Relaxed structures from a DFT study of an adlayer of NiCp on Si-terminated NiSi2(111)

They can include metastable forms and reference structures, such as a clean host or a free molecule. Learned potentials proposed many of the starting structures, and made any amorphous part.

A slab (C5H5Ni37Si72), relaxed in rev-vdW-DF2 with the first 54 atoms held:
119
Lattice="11.5344 0 0 -5.7672 9.9891 0 0 0 30" pbc="T T F"
Si 0 2.22 6
Si 3.845 2.22 6
Si 7.69 2.22 6
Si -1.922 5.55 6
Si 1.922 5.55 6
Si 5.767 5.55 6
Si -3.845 8.879 6
Si 0 8.879 6
Si 3.845 8.879 6
Ni 1.922 1.11 6.785
Ni 5.767 1.11 6.785
Ni 9.612 1.11 6.785
Ni 0 4.44 6.785
Ni 3.845 4.44 6.785
Ni 7.69 4.44 6.785
Ni -1.922 7.769 6.785
Ni 1.922 7.769 6.785
Ni 5.767 7.769 6.785
Si 0 0 7.57
Si 3.845 0 7.57
Si 7.69 0 7.57
Si -1.922 3.33 7.57
Si 1.922 3.33 7.57
Si 5.767 3.33 7.57
Si -3.845 6.659 7.57
Si 0 6.659 7.57
Si 3.845 6.659 7.57
Si 1.922 1.11 9.139
Si 5.767 1.11 9.139
Si 9.612 1.11 9.139
Si 0 4.44 9.139
Si 3.845 4.44 9.139
Si 7.69 4.44 9.139
Si -1.922 7.769 9.139
Si 1.922 7.769 9.139
Si 5.767 7.769 9.139
Ni 0 0 9.924
Ni 3.845 0 9.924
Ni 7.69 0 9.924
Ni -1.922 3.33 9.924
Ni 1.922 3.33 9.924
Ni 5.767 3.33 9.924
Ni -3.845 6.659 9.924
Ni 0 6.659 9.924
Ni 3.845 6.659 9.924
Si 0 2.22 10.709
Si 3.845 2.22 10.709
Si 7.69 2.22 10.709
Si -1.922 5.55 10.709
Si 1.922 5.55 10.709
Si 5.767 5.55 10.709
Si -3.845 8.879 10.709
Si 0 8.879 10.709
Si 3.845 8.879 10.709
Si -1.878 3.319 12.264
Si 1.959 3.308 12.274
Si 5.792 3.319 12.265
Si -3.812 6.648 12.277
Si 0.038 6.636 12.279
Si 3.874 6.64 12.281
Si -5.734 9.969 12.276
Si -1.892 9.967 12.274
Si 1.955 9.961 12.271
Ni 7.728 2.205 13.004
Ni 0.037 2.202 13.067
Ni 3.886 2.197 13.067
Ni -1.884 5.528 13.067
Ni 1.96 5.519 13.082
Ni 5.801 5.529 13.066
Ni -3.812 8.863 13.066
Ni 0.036 8.857 13.062
Ni 3.877 8.861 13.068
Si 5.812 1.084 13.847
Si 9.651 1.087 13.847
Si 7.727 4.422 13.846
Si 1.961 1.089 13.858
Si 0.037 4.414 13.881
Si 3.887 4.411 13.881
Si 1.96 7.747 13.855
Si 5.803 7.75 13.856
Si -1.887 7.751 13.856
Si 7.744 2.2 15.288
Si 0.042 2.183 15.454
Si 3.912 2.18 15.453
Si -1.86 5.515 15.452
Si 1.978 5.498 15.464
Si 5.805 5.518 15.451
Si 0.057 8.842 15.465
Si 3.884 8.848 15.473
Si -3.795 8.855 15.453
Ni 5.845 1.079 16.134
Ni 9.646 1.082 16.136
Ni 7.738 4.42 16.141
Ni 1.972 7.709 16.143
Ni 1.978 1.079 16.162
Ni 0.054 4.398 16.206
Ni 3.899 4.395 16.207
Ni -1.874 7.737 16.16
Ni 5.817 7.741 16.159
Si -1.85 3.331 16.95
Si 1.975 3.281 16.898
Si 5.793 3.316 16.946
Si -3.798 6.641 16.879
Si 0.052 6.63 16.907
Si 3.894 6.629 16.915
Si -5.732 9.97 16.907
Si -1.851 9.967 16.905
Si 1.966 9.898 17.037
Ni 7.742 2.255 17.55
C 2.013 9.736 19.043
C 8.211 1.153 19.309
H 2.694 8.91 19.281
H -0.008 8.792 19.431
H 9.249 1.439 19.463
C 0.613 9.685 19.482
C 7.076 1.874 19.722
C 5.965 0.953 19.832
H 4.951 1.235 20.112
H 7.083 2.895 20.102

A slab (C5H5Ni37Si72), relaxed in rev-vdW-DF2 with the first 54 atoms held:
119
Lattice="11.5344 0 0 -5.7672 9.9891 0 0 0 30" pbc="T T F"
Si 0 2.22 6
Si 3.845 2.22 6
Si 7.69 2.22 6
Si -1.922 5.55 6
Si 1.922 5.55 6
Si 5.767 5.55 6
Si -3.845 8.879 6
Si 0 8.879 6
Si 3.845 8.879 6
Ni 1.922 1.11 6.785
Ni 5.767 1.11 6.785
Ni 9.612 1.11 6.785
Ni 0 4.44 6.785
Ni 3.845 4.44 6.785
Ni 7.69 4.44 6.785
Ni -1.922 7.769 6.785
Ni 1.922 7.769 6.785
Ni 5.767 7.769 6.785
Si 0 0 7.57
Si 3.845 0 7.57
Si 7.69 0 7.57
Si -1.922 3.33 7.57
Si 1.922 3.33 7.57
Si 5.767 3.33 7.57
Si -3.845 6.659 7.57
Si 0 6.659 7.57
Si 3.845 6.659 7.57
Si 1.922 1.11 9.139
Si 5.767 1.11 9.139
Si 9.612 1.11 9.139
Si 0 4.44 9.139
Si 3.845 4.44 9.139
Si 7.69 4.44 9.139
Si -1.922 7.769 9.139
Si 1.922 7.769 9.139
Si 5.767 7.769 9.139
Ni 0 0 9.924
Ni 3.845 0 9.924
Ni 7.69 0 9.924
Ni -1.922 3.33 9.924
Ni 1.922 3.33 9.924
Ni 5.767 3.33 9.924
Ni -3.845 6.659 9.924
Ni 0 6.659 9.924
Ni 3.845 6.659 9.924
Si 0 2.22 10.709
Si 3.845 2.22 10.709
Si 7.69 2.22 10.709
Si -1.922 5.55 10.709
Si 1.922 5.55 10.709
Si 5.767 5.55 10.709
Si -3.845 8.879 10.709
Si 0 8.879 10.709
Si 3.845 8.879 10.709
Si -1.887 3.312 12.28
Si 1.954 3.311 12.279
Si 5.799 3.293 12.271
Si -3.8 6.633 12.269
Si 0.033 6.636 12.28
Si 3.864 6.634 12.269
Si -5.736 9.985 12.269
Si -1.875 9.979 12.271
Si 1.939 9.979 12.27
Ni 5.801 5.5 13.029
Ni -3.785 8.874 13.029
Ni 3.852 8.875 13.029
Ni 0.037 2.202 13.074
Ni 3.876 2.201 13.09
Ni 7.729 2.201 13.087
Ni -1.885 5.527 13.072
Ni 1.955 5.526 13.073
Ni 0.035 8.853 13.088
Si 5.801 7.749 13.678
Si 1.956 1.086 13.879
Si 5.804 1.088 13.876
Si 9.653 1.087 13.877
Si 0.037 4.418 13.878
Si 3.882 4.421 13.878
Si 7.728 4.421 13.874
Si -1.888 7.744 13.875
Si 1.962 7.744 13.877
Si 5.822 5.487 15.393
Si -3.764 8.861 15.393
Si 3.872 8.862 15.393
Si 0.055 2.191 15.47
Si 3.889 2.193 15.479
Si 7.754 2.192 15.477
Si -1.864 5.515 15.47
Si 1.974 5.514 15.469
Si 0.054 8.836 15.477
Ni 5.821 7.737 15.87
Ni 1.959 1.06 16.204
Ni 5.822 1.077 16.181
Ni 9.686 1.062 16.201
Ni 0.056 4.406 16.179
Ni 3.905 4.431 16.202
Ni 7.741 4.43 16.198
Ni -1.889 7.728 16.2
Ni 1.999 7.727 16.2
Si -1.87 3.296 16.917
Si 1.978 3.297 16.918
Si 5.822 3.312 16.907
Si 0.055 6.628 16.917
Si 4.034 6.706 16.93
Si 7.607 6.706 16.929
Si 5.82 9.8 16.929
Si -1.88 9.949 16.908
Si 1.989 9.949 16.908
Ni 5.815 7.74 18.283
H 11.328 0.038 20.037
H 4.673 5.734 20.015
H 7.359 6.029 20.032
C 5.21 6.679 20.008
C 6.63 6.836 20.012
C 4.62 7.987 20.006
C -4.611 8.238 20.011
H 3.556 8.21 20.007
H -3.62 8.685 20.012
C 5.68 8.947 20.013

A slab (C5H5Ni37Si72), relaxed in rev-vdW-DF2 with the first 54 atoms held:
119
Lattice="11.5344 0 0 -5.7672 9.9891 0 0 0 30" pbc="T T F"
Si 0 2.22 6
Si 3.845 2.22 6
Si 7.69 2.22 6
Si -1.922 5.55 6
Si 1.922 5.55 6
Si 5.767 5.55 6
Si -3.845 8.879 6
Si 0 8.879 6
Si 3.845 8.879 6
Ni 1.922 1.11 6.785
Ni 5.767 1.11 6.785
Ni 9.612 1.11 6.785
Ni 0 4.44 6.785
Ni 3.845 4.44 6.785
Ni 7.69 4.44 6.785
Ni -1.922 7.769 6.785
Ni 1.922 7.769 6.785
Ni 5.767 7.769 6.785
Si 0 0 7.57
Si 3.845 0 7.57
Si 7.69 0 7.57
Si -1.922 3.33 7.57
Si 1.922 3.33 7.57
Si 5.767 3.33 7.57
Si -3.845 6.659 7.57
Si 0 6.659 7.57
Si 3.845 6.659 7.57
Si 1.922 1.11 9.139
Si 5.767 1.11 9.139
Si 9.612 1.11 9.139
Si 0 4.44 9.139
Si 3.845 4.44 9.139
Si 7.69 4.44 9.139
Si -1.922 7.769 9.139
Si 1.922 7.769 9.139
Si 5.767 7.769 9.139
Ni 0 0 9.924
Ni 3.845 0 9.924
Ni 7.69 0 9.924
Ni -1.922 3.33 9.924
Ni 1.922 3.33 9.924
Ni 5.767 3.33 9.924
Ni -3.845 6.659 9.924
Ni 0 6.659 9.924
Ni 3.845 6.659 9.924
Si 0 2.22 10.709
Si 3.845 2.22 10.709
Si 7.69 2.22 10.709
Si -1.922 5.55 10.709
Si 1.922 5.55 10.709
Si 5.767 5.55 10.709
Si -3.845 8.879 10.709
Si 0 8.879 10.709
Si 3.845 8.879 10.709
Si -1.886 3.312 12.28
Si 1.954 3.311 12.279
Si 5.8 3.294 12.271
Si -3.8 6.633 12.269
Si 0.033 6.637 12.28
Si 3.864 6.634 12.269
Si -5.735 9.985 12.269
Si -1.875 9.979 12.271
Si 1.939 9.979 12.27
Ni 5.801 5.5 13.029
Ni -3.785 8.874 13.029
Ni 3.852 8.875 13.028
Ni 0.037 2.203 13.074
Ni 3.877 2.201 13.09
Ni 7.73 2.202 13.088
Ni -1.884 5.527 13.072
Ni 1.956 5.526 13.073
Ni 0.036 8.853 13.088
Si 5.802 7.749 13.678
Si 1.957 1.087 13.879
Si 5.805 1.088 13.876
Si 9.654 1.088 13.877
Si 0.038 4.418 13.878
Si 3.882 4.421 13.879
Si 7.729 4.422 13.874
Si -1.887 7.744 13.874
Si 1.962 7.744 13.877
Si 5.823 5.487 15.393
Si -3.763 8.862 15.393
Si 3.873 8.863 15.393
Si 0.056 2.191 15.469
Si 3.89 2.194 15.479
Si 7.754 2.193 15.477
Si -1.863 5.515 15.47
Si 1.975 5.515 15.469
Si 0.055 8.837 15.477
Ni 5.821 7.738 15.87
Ni 1.96 1.061 16.203
Ni 5.822 1.078 16.181
Ni 9.687 1.063 16.201
Ni 0.057 4.407 16.179
Ni 3.906 4.432 16.203
Ni 7.742 4.43 16.198
Ni -1.888 7.729 16.199
Ni 2 7.728 16.201
Si -1.869 3.297 16.917
Si 1.979 3.297 16.918
Si 5.823 3.312 16.907
Si 0.055 6.629 16.917
Si 4.034 6.707 16.93
Si 7.608 6.707 16.93
Si 5.821 9.802 16.928
Si -1.88 9.95 16.907
Si 1.99 9.95 16.908
Ni 5.816 7.742 18.283
H 0.338 0.042 20.031
H 6.923 5.724 20.023
H 4.241 6.062 20.032
C 6.401 6.677 20.012
C 4.983 6.857 20.012
C -4.523 7.975 20.009
H -3.455 8.181 20.013
C 4.713 8.264 20.006
H 3.728 8.727 20.003
C 5.968 8.952 20.01

A slab (C10H10Ni38Si72), relaxed in rev-vdW-DF2 with the first 54 atoms held:
130
Lattice="11.5344 0 0 -5.7672 9.9891 0 0 0 30" pbc="T T F"
Si 0 2.22 6
Si 3.845 2.22 6
Si 7.69 2.22 6
Si -1.922 5.55 6
Si 1.922 5.55 6
Si 5.767 5.55 6
Si -3.845 8.879 6
Si 0 8.879 6
Si 3.845 8.879 6
Ni 1.922 1.11 6.785
Ni 5.767 1.11 6.785
Ni 9.612 1.11 6.785
Ni 0 4.44 6.785
Ni 3.845 4.44 6.785
Ni 7.69 4.44 6.785
Ni -1.922 7.769 6.785
Ni 1.922 7.769 6.785
Ni 5.767 7.769 6.785
Si 0 0 7.57
Si 3.845 0 7.57
Si 7.69 0 7.57
Si -1.922 3.33 7.57
Si 1.922 3.33 7.57
Si 5.767 3.33 7.57
Si -3.845 6.659 7.57
Si 0 6.659 7.57
Si 3.845 6.659 7.57
Si 1.922 1.11 9.139
Si 5.767 1.11 9.139
Si 9.612 1.11 9.139
Si 0 4.44 9.139
Si 3.845 4.44 9.139
Si 7.69 4.44 9.139
Si -1.922 7.769 9.139
Si 1.922 7.769 9.139
Si 5.767 7.769 9.139
Ni 0 0 9.924
Ni 3.845 0 9.924
Ni 7.69 0 9.924
Ni -1.922 3.33 9.924
Ni 1.922 3.33 9.924
Ni 5.767 3.33 9.924
Ni -3.845 6.659 9.924
Ni 0 6.659 9.924
Ni 3.845 6.659 9.924
Si 0 2.22 10.709
Si 3.845 2.22 10.709
Si 7.69 2.22 10.709
Si -1.922 5.55 10.709
Si 1.922 5.55 10.709
Si 5.767 5.55 10.709
Si -3.845 8.879 10.709
Si 0 8.879 10.709
Si 3.845 8.879 10.709
Si -1.887 3.31 12.28
Si 1.946 3.307 12.284
Si 5.797 3.305 12.271
Si -3.806 6.647 12.269
Si 0.031 6.638 12.274
Si 3.871 6.643 12.278
Si -5.738 9.977 12.284
Si -1.903 9.982 12.274
Si 1.961 9.976 12.274
Ni 5.804 5.532 13.007
Ni 0.027 8.871 13.018
Ni 0.028 2.2 13.083
Ni 3.88 2.203 13.072
Ni 7.72 2.2 13.066
Ni -1.886 5.537 13.069
Ni 1.95 5.527 13.063
Ni -3.809 8.861 13.065
Ni 3.879 8.862 13.072
Si 7.728 4.419 13.848
Si 1.955 7.748 13.84
Si 1.957 1.089 13.864
Si 5.798 1.095 13.881
Si 9.642 1.088 13.887
Si 0.033 4.419 13.888
Si 3.88 4.423 13.851
Si 5.805 7.75 13.853
Si -1.89 7.756 13.875
Si 5.835 5.501 15.296
Si 0.046 8.848 15.311
Si 0.047 2.179 15.477
Si 3.897 2.181 15.49
Si 7.729 2.157 15.462
Si -1.861 5.53 15.459
Si 1.973 5.503 15.469
Si -3.802 8.837 15.479
Si 3.9 8.831 15.481
Ni 1.958 1.077 16.15
Ni 3.919 4.415 16.136
Ni 7.758 4.387 16.142
Ni 1.956 7.731 16.108
Ni 5.817 7.703 16.14
Ni 5.809 1.057 16.187
Ni 9.662 1.065 16.208
Ni 0.05 4.398 16.212
Ni -1.864 7.746 16.173
Si -1.873 3.287 16.889
Si 2.002 3.296 16.932
Si -5.708 9.922 16.936
Si 5.828 3.237 16.976
Si -3.734 6.632 16.972
Si 0.059 6.584 16.959
Si 3.848 6.632 17.024
Si 2.014 9.942 16.971
Si -1.93 9.966 17.063
Ni 5.89 5.473 17.556
Ni 0.105 8.801 17.578
C 3.729 6.765 19.032
C 3.71 0.103 19.074
H 3.335 1.11 19.296
C 5.162 6.441 19.301
H 3.354 7.773 19.254
C -0.628 9.757 19.347
H 1.903 5.485 19.438
H 5.913 0.519 19.488
C 2.988 5.585 19.493
H 5.926 7.201 19.451
H -3.894 8.836 19.461
C -2.808 8.914 19.517
C 5.224 5.103 19.731
C -0.579 8.418 19.77
C 3.871 4.604 19.856
C -1.934 7.922 19.878
H 6.113 4.607 20.119
H 3.608 3.59 20.154
H -2.201 6.905 20.162
H 0.305 7.909 20.152

A slab (C10H10Ni38Si72), relaxed in rev-vdW-DF2 with the first 54 atoms held:
130
Lattice="11.5344 0 0 -5.7672 9.9891 0 0 0 30" pbc="T T F"
Si 0 2.22 6
Si 3.845 2.22 6
Si 7.69 2.22 6
Si -1.922 5.55 6
Si 1.922 5.55 6
Si 5.767 5.55 6
Si -3.845 8.879 6
Si 0 8.879 6
Si 3.845 8.879 6
Ni 1.922 1.11 6.785
Ni 5.767 1.11 6.785
Ni 9.612 1.11 6.785
Ni 0 4.44 6.785
Ni 3.845 4.44 6.785
Ni 7.69 4.44 6.785
Ni -1.922 7.769 6.785
Ni 1.922 7.769 6.785
Ni 5.767 7.769 6.785
Si 0 0 7.57
Si 3.845 0 7.57
Si 7.69 0 7.57
Si -1.922 3.33 7.57
Si 1.922 3.33 7.57
Si 5.767 3.33 7.57
Si -3.845 6.659 7.57
Si 0 6.659 7.57
Si 3.845 6.659 7.57
Si 1.922 1.11 9.139
Si 5.767 1.11 9.139
Si 9.612 1.11 9.139
Si 0 4.44 9.139
Si 3.845 4.44 9.139
Si 7.69 4.44 9.139
Si -1.922 7.769 9.139
Si 1.922 7.769 9.139
Si 5.767 7.769 9.139
Ni 0 0 9.924
Ni 3.845 0 9.924
Ni 7.69 0 9.924
Ni -1.922 3.33 9.924
Ni 1.922 3.33 9.924
Ni 5.767 3.33 9.924
Ni -3.845 6.659 9.924
Ni 0 6.659 9.924
Ni 3.845 6.659 9.924
Si 0 2.22 10.709
Si 3.845 2.22 10.709
Si 7.69 2.22 10.709
Si -1.922 5.55 10.709
Si 1.922 5.55 10.709
Si 5.767 5.55 10.709
Si -3.845 8.879 10.709
Si 0 8.879 10.709
Si 3.845 8.879 10.709
Si -1.898 3.307 12.283
Si 1.955 3.308 12.27
Si 5.801 3.303 12.28
Si -3.815 6.631 12.274
Si 0.028 6.643 12.278
Si 3.887 6.648 12.271
Si -5.745 9.986 12.274
Si -1.886 9.972 12.275
Si 1.956 9.976 12.285
Ni 1.962 5.534 13.01
Ni -3.822 8.862 13.015
Ni 0.038 2.211 13.071
Ni 3.871 2.192 13.07
Ni 7.719 2.198 13.084
Ni -1.892 5.524 13.063
Ni 5.801 5.526 13.067
Ni 0.036 8.862 13.068
Ni 3.889 8.865 13.068
Si -1.889 7.748 13.831
Si 1.966 7.754 13.842
Si 1.948 1.09 13.881
Si 5.798 1.089 13.888
Si 9.653 1.094 13.865
Si 0.039 4.427 13.864
Si 3.881 4.413 13.852
Si 7.725 4.415 13.886
Si 5.8 7.745 13.871
Si 2 5.511 15.301
Si -3.795 8.851 15.307
Si 0.059 2.21 15.486
Si 3.885 2.162 15.465
Si 7.744 2.179 15.479
Si -1.871 5.51 15.467
Si 5.834 5.526 15.459
Si 0.07 8.836 15.475
Si 3.916 8.853 15.486
Ni 3.914 4.387 16.148
Ni -1.881 7.741 16.094
Ni 2 7.717 16.121
Ni 1.964 1.063 16.184
Ni 5.822 1.066 16.211
Ni 9.665 1.097 16.15
Ni 0.075 4.44 16.158
Ni 7.743 4.395 16.208
Ni 5.841 7.741 16.17
Si -1.837 3.311 16.939
Si 5.822 3.289 16.891
Si 1.999 9.932 16.939
Si 1.978 3.244 16.992
Si -3.76 6.583 16.958
Si 3.967 6.628 16.966
Si 0.023 6.669 17.009
Si -1.833 9.958 16.961
Si -5.755 9.979 17.053
Ni 2.042 5.486 17.563
Ni -3.722 8.798 17.574
C -0.04 6.959 18.998
H -0.355 8.002 19.136
C 5.596 9.968 19.058
C 1.377 6.579 19.276
C -4.926 8.907 19.336
H 4.537 9.779 19.276
H -0.008 2.2 19.4
H 2.181 7.306 19.355
C 0.463 1.224 19.498
H -1.928 5.826 19.527
H 6.354 7.859 19.473
C -0.839 5.867 19.558
C 1.37 5.281 19.813
C -3.749 9.544 19.767
C 1.758 0.975 19.87
C -0.004 4.874 19.998
H 2.5 1.723 20.145
H 2.239 4.76 20.211
H -2.866 9.04 20.156
H -0.322 3.921 20.416

A slab (C10H10Ni38Si72), relaxed in rev-vdW-DF2 with the first 54 atoms held:
130
Lattice="11.5344 0 0 -5.7672 9.9891 0 0 0 30" pbc="T T F"
Si 0 2.22 6
Si 3.845 2.22 6
Si 7.69 2.22 6
Si -1.922 5.55 6
Si 1.922 5.55 6
Si 5.767 5.55 6
Si -3.845 8.879 6
Si 0 8.879 6
Si 3.845 8.879 6
Ni 1.922 1.11 6.785
Ni 5.767 1.11 6.785
Ni 9.612 1.11 6.785
Ni 0 4.44 6.785
Ni 3.845 4.44 6.785
Ni 7.69 4.44 6.785
Ni -1.922 7.769 6.785
Ni 1.922 7.769 6.785
Ni 5.767 7.769 6.785
Si 0 0 7.57
Si 3.845 0 7.57
Si 7.69 0 7.57
Si -1.922 3.33 7.57
Si 1.922 3.33 7.57
Si 5.767 3.33 7.57
Si -3.845 6.659 7.57
Si 0 6.659 7.57
Si 3.845 6.659 7.57
Si 1.922 1.11 9.139
Si 5.767 1.11 9.139
Si 9.612 1.11 9.139
Si 0 4.44 9.139
Si 3.845 4.44 9.139
Si 7.69 4.44 9.139
Si -1.922 7.769 9.139
Si 1.922 7.769 9.139
Si 5.767 7.769 9.139
Ni 0 0 9.924
Ni 3.845 0 9.924
Ni 7.69 0 9.924
Ni -1.922 3.33 9.924
Ni 1.922 3.33 9.924
Ni 5.767 3.33 9.924
Ni -3.845 6.659 9.924
Ni 0 6.659 9.924
Ni 3.845 6.659 9.924
Si 0 2.22 10.709
Si 3.845 2.22 10.709
Si 7.69 2.22 10.709
Si -1.922 5.55 10.709
Si 1.922 5.55 10.709
Si 5.767 5.55 10.709
Si -3.845 8.879 10.709
Si 0 8.879 10.709
Si 3.845 8.879 10.709
Si -1.889 3.301 12.279
Si 1.957 3.31 12.281
Si 5.799 3.292 12.276
Si -3.815 6.643 12.264
Si 0.038 6.645 12.272
Si 3.861 6.632 12.274
Si -5.741 9.982 12.28
Si -1.875 9.987 12.277
Si 1.944 9.976 12.279
Ni -1.891 5.532 13.01
Ni 5.797 5.504 13.031
Ni -3.79 8.876 13.031
Ni 3.856 8.861 13.049
Ni 0.037 2.205 13.07
Ni 3.877 2.207 13.09
Ni 7.732 2.199 13.087
Ni 1.948 5.527 13.078
Ni 0.038 8.851 13.085
Si 5.807 7.744 13.722
Si 1.957 1.091 13.883
Si 5.804 1.089 13.881
Si 9.655 1.085 13.883
Si 0.031 4.416 13.87
Si 3.879 4.425 13.888
Si 7.721 4.417 13.866
Si 1.96 7.74 13.908
Si -1.889 7.754 13.866
Si -1.878 5.534 15.297
Si 5.833 5.484 15.409
Si 3.88 8.834 15.418
Si -3.768 8.866 15.403
Si 0.043 2.192 15.488
Si 3.897 2.206 15.487
Si 7.768 2.187 15.507
Si 1.948 5.512 15.48
Si 0.077 8.84 15.483
Ni 5.847 7.723 15.926
Ni 9.693 1.028 16.181
Ni 1.961 1.076 16.204
Ni 5.827 1.081 16.181
Ni 0.007 4.419 16.159
Ni 3.892 4.435 16.205
Ni 7.748 4.42 16.165
Ni 2.004 7.716 16.25
Ni -1.879 7.764 16.175
Si 1.949 3.318 16.93
Si 5.831 3.327 16.938
Si 4.036 6.689 16.946
Si 5.827 9.81 16.946
Si -1.878 9.975 16.904
Si 1.996 9.956 16.942
Si 0.073 6.658 16.978
Si -1.869 3.242 17.054
Si 7.615 6.729 17.07
Ni -1.927 5.614 17.545
Ni 5.811 7.729 18.34
C 9.604 3.116 19.068
H 8.926 2.286 19.306
C -2.383 4.519 19.306
H 8.107 4.787 19.445
H 0.105 2.211 19.474
C -0.536 3.091 19.523
C -1.261 5.264 19.719
C -0.14 4.358 19.857
H 4.064 9.428 19.898
H 3.608 6.765 19.971
C 4.583 7.245 20.002
C 4.824 8.654 19.979
H 0.87 4.659 20.131
H -1.28 6.29 20.086
C 5.845 6.578 20.111
C 6.237 8.861 20.079
H -4.788 9.821 20.105
H 5.989 5.502 20.164
C 6.868 7.58 20.156
H -3.599 7.405 20.257

A slab (C10H10Ni38Si72), relaxed in rev-vdW-DF2 with the first 54 atoms held:
130
Lattice="11.5344 0 0 -5.7672 9.9891 0 0 0 30" pbc="T T F"
Si 0 2.22 6
Si 3.845 2.22 6
Si 7.69 2.22 6
Si -1.922 5.55 6
Si 1.922 5.55 6
Si 5.767 5.55 6
Si -3.845 8.879 6
Si 0 8.879 6
Si 3.845 8.879 6
Ni 1.922 1.11 6.785
Ni 5.767 1.11 6.785
Ni 9.612 1.11 6.785
Ni 0 4.44 6.785
Ni 3.845 4.44 6.785
Ni 7.69 4.44 6.785
Ni -1.922 7.769 6.785
Ni 1.922 7.769 6.785
Ni 5.767 7.769 6.785
Si 0 0 7.57
Si 3.845 0 7.57
Si 7.69 0 7.57
Si -1.922 3.33 7.57
Si 1.922 3.33 7.57
Si 5.767 3.33 7.57
Si -3.845 6.659 7.57
Si 0 6.659 7.57
Si 3.845 6.659 7.57
Si 1.922 1.11 9.139
Si 5.767 1.11 9.139
Si 9.612 1.11 9.139
Si 0 4.44 9.139
Si 3.845 4.44 9.139
Si 7.69 4.44 9.139
Si -1.922 7.769 9.139
Si 1.922 7.769 9.139
Si 5.767 7.769 9.139
Ni 0 0 9.924
Ni 3.845 0 9.924
Ni 7.69 0 9.924
Ni -1.922 3.33 9.924
Ni 1.922 3.33 9.924
Ni 5.767 3.33 9.924
Ni -3.845 6.659 9.924
Ni 0 6.659 9.924
Ni 3.845 6.659 9.924
Si 0 2.22 10.709
Si 3.845 2.22 10.709
Si 7.69 2.22 10.709
Si -1.922 5.55 10.709
Si 1.922 5.55 10.709
Si 5.767 5.55 10.709
Si -3.845 8.879 10.709
Si 0 8.879 10.709
Si 3.845 8.879 10.709
Si -1.892 3.331 12.277
Si 1.955 3.326 12.271
Si 5.79 3.325 12.265
Si -3.812 6.644 12.282
Si 0.026 6.64 12.287
Si 3.876 6.628 12.277
Si -5.725 9.964 12.273
Si -1.89 9.954 12.272
Si 1.949 9.961 12.275
Ni 0.054 2.214 13.033
Ni 3.872 2.192 13.023
Ni 7.698 2.219 13.027
Ni 3.884 8.833 13.034
Ni -1.893 5.537 13.091
Ni 1.951 5.531 13.09
Ni 5.805 5.53 13.091
Ni -3.806 8.859 13.076
Ni 0.03 8.855 13.073
Si 9.645 1.092 13.693
Si 1.951 1.088 13.877
Si 5.806 1.087 13.855
Si 0.034 4.416 13.892
Si 3.877 4.416 13.872
Si 7.726 4.42 13.903
Si -1.889 7.752 13.908
Si 1.962 7.752 13.88
Si 5.807 7.753 13.882
Si 3.91 2.18 15.315
Si 0.092 2.219 15.427
Si 7.734 2.22 15.392
Si 3.917 8.824 15.405
Si -1.876 5.534 15.491
Si 1.968 5.525 15.503
Si 5.826 5.523 15.489
Si 0.049 8.836 15.47
Si -3.782 8.868 15.487
Ni 9.681 1.09 15.888
Ni 1.974 1.101 16.183
Ni 5.861 1.071 16.156
Ni 0.025 4.41 16.199
Ni 3.901 4.397 16.16
Ni 7.762 4.399 16.247
Ni -1.869 7.743 16.231
Ni 1.99 7.766 16.199
Ni 5.825 7.766 16.205
Si 7.876 0.044 16.889
Si -3.802 6.637 16.935
Si 0.065 6.631 16.949
Si 3.902 6.628 16.928
Si 11.471 0.068 16.971
Si 9.669 3.152 16.967
Si 5.869 3.306 16.96
Si -1.841 9.93 16.971
Si 1.941 3.346 17.074
Ni 3.969 2.159 17.573
Ni 9.598 1.077 18.308
C 1.81 3.415 19.088
C 2.791 2.319 19.347
H 0.753 3.264 19.33
H 2.508 1.277 19.485
C 2.496 4.639 19.517
H 2.055 5.634 19.459
C 3.999 2.915 19.75
H 1.765 9.669 19.808
C 8.42 0.303 19.893
H 7.58 2.392 19.882
C 3.787 4.343 19.863
C 8.442 1.732 19.955
H 4.315 8.781 19.996
C 3.999 9.821 20.012
C 9.802 2.144 20.124
H 4.868 2.377 20.127
H 4.558 5.064 20.13
C 10.619 0.971 20.161
H -1.392 3.171 20.233
H 0.162 0.946 20.299
